Relaxed structures: Fd-3m Si(100) on I-42d CaGeN2(001)

2 cells of Si(100) on 1 of CaGeN2(001), with [010] along [010]; the film is strained by +0.1% and +0.1% in the plane and +0.0% along its normal. The learned potential PET-MAD placed the film on the substrate, for up to three pairs of terminations. DFT then relaxed up to 6 Å on each side of the interface, with the rest of the substrate held and the rest of the film rigid, and the same atoms of each slab alone.

The interface (Ca11Ge11H4N22Si34), relaxed in r2SCAN+rVV10:
82
Lattice="5.4352 0 0 0 5.4352 0 0 0 57.6" pbc="T T F"
N 0.778 1.96 7.18
Ca 2.791 2.735 7.565
Ge 0.262 0.447 7.854
N 1.355 4.582 8.565
N 4.088 0.88 8.656
Ca 0.104 2.784 9.501
Ge 2.734 5.411 9.524
N 3.634 4.009 10.343
N 1.813 1.285 10.48
Ca 5.413 0.003 11.304
Ge 2.728 2.687 11.298
N 1.351 3.634 12.147
N 4.066 1.784 12.22
Ca 2.718 0 13.064
Ge 0 2.718 13.064
N 0.928 1.359 13.947
N 4.507 4.076 13.947
Ge 0 0 14.831
Ca 2.718 2.718 14.831
N 4.076 0.928 15.714
N 1.359 4.507 15.714
Ge 2.718 0 16.598
Ca 0 2.718 16.598
N 1.789 1.359 17.481
N 3.646 4.076 17.481
Ca 0 0 18.364
Ge 2.718 2.718 18.364
N 4.076 1.789 19.248
N 1.359 3.646 19.248
Ca 2.718 0 20.131
Ge 0 2.718 20.131
N 0.917 1.36 21.046
N 4.497 4.063 21.005
Ge 5.391 5.429 21.892
Ca 2.665 2.765 21.964
N 3.979 0.923 22.665
N 1.232 4.555 22.944
Ca 5.374 2.622 23.607
Ge 2.694 0.047 23.673
N 3.632 4.072 24.432
N 1.822 1.463 24.531
Ca 0.07 5.343 25.305
Ge 2.862 2.71 25.449
N 4.453 1.855 25.916
Si 5.099 1.983 27.492
Si 1.593 3.482 27.506
Si 0.672 0.035 28.605
Si 3.373 2.769 28.894
Si 2.04 1.299 30.111
Si 4.742 4.2 30.117
Si 0.66 2.737 31.428
Si 3.382 0.026 31.524
Si 4.739 1.382 32.835
Si 2.022 4.099 32.835
Si 0.663 0.023 34.193
Si 3.38 2.74 34.193
Si 2.022 1.382 35.55
Si 4.739 4.099 35.55
Si 3.38 0.023 36.908
Si 0.663 2.74 36.908
Si 4.739 1.382 38.265
Si 2.022 4.099 38.265
Si 0.663 0.023 39.623
Si 3.38 2.74 39.623
Si 2.022 1.382 40.98
Si 4.739 4.099 40.98
Si 3.38 0.023 42.338
Si 0.663 2.74 42.338
Si 4.739 1.382 43.695
Si 2.022 4.099 43.695
Si 0.664 0.024 45.048
Si 3.382 2.742 45.048
Si 2.041 1.366 46.403
Si 4.758 4.084 46.403
Si 3.402 0.006 47.759
Si 0.684 2.724 47.759
Si 4.529 1.596 49.049
Si 1.812 4.314 49.049
H 3.489 2.63 49.275
H 0.771 5.347 49.275
H 4.93 1.197 50.421
H 2.213 3.915 50.421

The strained slab of Fd-3m Si(100) alone (H4Si34), relaxed in r2SCAN+rVV10:
38
Lattice="5.4352 0 0 0 5.4352 0 0 0 35.84" pbc="T T F"
Si 5.176 1.814 6.219
Si 1.31 3.384 6.86
Si 0.599 0.07 7.579
Si 3.432 2.672 7.58
Si 2.068 1.294 8.972
Si 4.655 4.142 8.972
Si 0.661 2.734 10.28
Si 3.38 0.019 10.411
Si 4.737 1.377 11.705
Si 2.02 4.095 11.705
Si 0.661 0.019 13.062
Si 3.378 2.736 13.062
Si 2.02 1.377 14.42
Si 4.737 4.095 14.42
Si 3.378 0.019 15.778
Si 0.661 2.736 15.778
Si 4.737 1.377 17.135
Si 2.02 4.095 17.135
Si 0.661 0.019 18.492
Si 3.378 2.736 18.492
Si 2.02 1.377 19.85
Si 4.737 4.095 19.85
Si 3.378 0.019 21.207
Si 0.661 2.736 21.207
Si 4.737 1.377 22.565
Si 2.02 4.095 22.565
Si 0.662 0.02 23.918
Si 3.379 2.738 23.918
Si 2.038 1.362 25.273
Si 4.756 4.08 25.273
Si 3.4 0.002 26.629
Si 0.682 2.72 26.629
Si 4.527 1.592 27.919
Si 1.81 4.309 27.919
H 3.486 2.625 28.145
H 0.769 5.343 28.145
H 4.928 1.193 29.291
H 2.211 3.911 29.291
